Relaxed structures: Pnma Sb2Se3(101) on Fm-3m CaSe(100)

1 cell of Sb2Se3(101) on 4 of CaSe(100), with [010] along [011]; the film is strained by +4.9% and +0.2% in the plane and −1.8% along its normal. The learned potential PET-MAD placed the film on the substrate, for up to three pairs of terminations. DFT then relaxed up to 6 Å on each side of the interface, with the rest of the substrate held and the rest of the film rigid, and the same atoms of each slab alone.

The interface (28 Ca, 24 Sb and 64 Se atoms), relaxed in r2SCAN+rVV10:
116
Lattice="4.1864 0 0 0 16.7454 0 0 0 60.48" pbc="T T F"
Se 2.094 2.092 7.882
Se 2.094 6.279 7.882
Se 2.094 10.465 7.882
Se 2.094 14.651 7.882
Ca 0.001 -0.001 7.994
Ca 0.001 4.185 7.994
Ca 0.001 8.372 7.994
Ca 0.001 12.558 7.994
Ca 2.094 2.093 10.847
Ca 2.094 6.279 10.847
Ca 2.094 10.466 10.847
Ca 2.094 14.652 10.847
Se 4.185 -0.001 10.888
Se 4.185 4.186 10.888
Se 4.185 8.372 10.888
Se 4.185 12.559 10.888
Ca 0 0 13.826
Se 2.093 2.093 13.826
Ca 0 4.186 13.826
Se 2.093 6.279 13.826
Ca 0 8.373 13.826
Se 2.093 10.466 13.826
Ca 0 12.559 13.826
Se 2.093 14.652 13.826
Se 0 0 16.786
Ca 2.093 2.093 16.786
Se 0 4.186 16.786
Ca 2.093 6.279 16.786
Se 0 8.373 16.786
Ca 2.093 10.466 16.786
Se 0 12.559 16.786
Ca 2.093 14.652 16.786
Ca 0 0 19.746
Se 2.093 2.093 19.746
Ca 0 4.186 19.746
Se 2.093 6.279 19.746
Ca 0 8.373 19.746
Se 2.093 10.466 19.746
Ca 0 12.559 19.746
Se 2.093 14.652 19.746
Se 0.001 4.173 22.649
Ca 2.106 2.096 22.72
Ca 2.082 6.274 22.686
Se 4.172 8.392 22.678
Ca 2.083 10.463 22.729
Se 0.002 12.592 22.727
Ca 2.107 14.671 22.731
Se 0.018 16.721 22.726
Ca 4.181 4.193 25.561
Se 2.046 6.254 25.569
Ca 4.133 8.344 25.607
Ca 4.184 12.513 25.621
Ca 0.07 0.085 25.678
Se 2.15 2.103 25.657
Se 2.055 10.499 25.695
Se 2.143 14.65 25.896
Se 3.036 8.274 28.445
Se 0.79 4.335 28.505
Se 0.367 0.279 28.714
Sb 2.44 15.311 29.017
Sb 0.78 6.91 29.553
Sb 3.164 3.28 30.149
Se 0.523 12.955 30.089
Sb 2.639 10.917 30.788
Se 2.929 5.583 31.363
Se 0.576 9.185 31.615
Se 2.568 15.796 31.704
Se 0.752 2.598 32.277
Sb 0.454 14.041 32.457
Se 2.631 11.941 33.171
Sb 0.721 4.979 33.318
Sb 0.729 9.519 34.262
Se 2.822 7.791 34.369
Sb 2.818 1.658 34.72
Se 2.819 4.316 35.098
Se 2.819 15.216 35.356
Se 0.726 1.551 36.438
Se 0.728 12.44 36.7
Sb 0.727 15.097 37.073
Se 0.723 8.963 37.435
Sb 2.82 7.242 37.541
Se 0.723 4.9 38.493
Sb 2.817 11.778 38.483
Sb 2.818 2.799 39.097
Se 2.817 14.193 39.412
Se 0.731 1.022 39.825
Se 2.82 7.621 40.178
Se 0.727 11.192 40.581
Sb 0.726 5.842 40.905
Se 2.819 3.737 41.507
Sb 0.721 13.605 41.516
Sb 0.729 1.4 42.459
Se 2.822 16.416 42.566
Sb 2.818 10.284 42.918
Se 2.819 12.942 43.295
Se 2.819 7.096 43.553
Se 0.726 10.177 44.636
Se 0.728 4.321 44.897
Sb 0.727 6.977 45.27
Se 0.723 0.844 45.632
Sb 2.82 15.868 45.738
Sb 2.817 3.659 46.68
Se 0.723 13.525 46.691
Sb 2.797 11.454 47.291
Se 2.821 6.1 47.55
Se 0.725 9.639 48.005
Se 2.817 16.244 48.403
Se 0.731 3.123 48.678
Sb 0.713 14.484 49.085
Sb 0.719 5.495 49.702
Se 2.818 12.401 49.679
Sb 0.723 9.948 50.593
Sb 2.823 2.137 50.99
Se 2.819 8.303 50.975
Se 2.822 4.748 51.451
Se 0.73 1.617 52.569

The strained slab of Pnma Sb2Se3(101) alone (24 Sb and 36 Se atoms), relaxed in r2SCAN+rVV10:
60
Lattice="4.1864 0 0 0 16.7454 0 0 0 38.4" pbc="T T F"
Se 2.846 6.993 6.594
Se 0.75 3.899 7.744
Se 0.751 0.314 8.245
Sb 0.751 6.501 8.191
Sb 2.841 15.405 8.602
Sb 2.834 3.141 9.495
Se 0.751 12.972 9.533
Sb 2.839 10.889 10.136
Se 2.844 5.505 10.531
Se 0.752 9.113 10.82
Se 2.841 15.744 11.182
Se 0.752 2.526 11.625
Sb 0.729 13.934 11.922
Sb 0.747 4.953 12.533
Se 2.844 11.874 12.52
Sb 0.754 9.494 13.477
Se 2.848 7.765 13.584
Sb 2.843 1.632 13.935
Se 2.845 4.29 14.313
Se 2.845 15.19 14.571
Se 0.751 1.525 15.653
Se 0.753 12.414 15.915
Sb 0.752 15.071 16.288
Se 0.748 8.938 16.649
Sb 2.846 7.216 16.756
Se 0.748 4.874 17.708
Sb 2.842 11.753 17.698
Sb 2.844 2.773 18.312
Se 2.843 14.167 18.627
Se 0.757 0.997 19.04
Se 2.845 7.595 19.393
Se 0.752 11.166 19.796
Sb 0.752 5.816 20.119
Se 2.845 3.711 20.723
Sb 0.747 13.579 20.731
Sb 0.754 1.374 21.674
Se 2.848 16.391 21.781
Sb 2.843 10.258 22.133
Se 2.845 12.916 22.51
Se 2.845 7.07 22.768
Se 0.751 10.151 23.851
Se 0.753 4.295 24.112
Sb 0.752 6.951 24.485
Se 0.748 0.818 24.847
Sb 2.846 15.842 24.953
Sb 2.842 3.633 25.895
Se 0.748 13.5 25.906
Sb 2.823 11.428 26.506
Se 2.847 6.074 26.765
Se 0.75 9.614 27.22
Se 2.843 16.218 27.618
Se 0.757 3.097 27.893
Sb 0.738 14.459 28.3
Sb 0.745 5.469 28.917
Se 2.843 12.376 28.894
Sb 0.749 9.922 29.808
Sb 2.849 2.112 30.205
Se 2.845 8.277 30.19
Se 2.847 4.722 30.666
Se 0.756 1.591 31.784
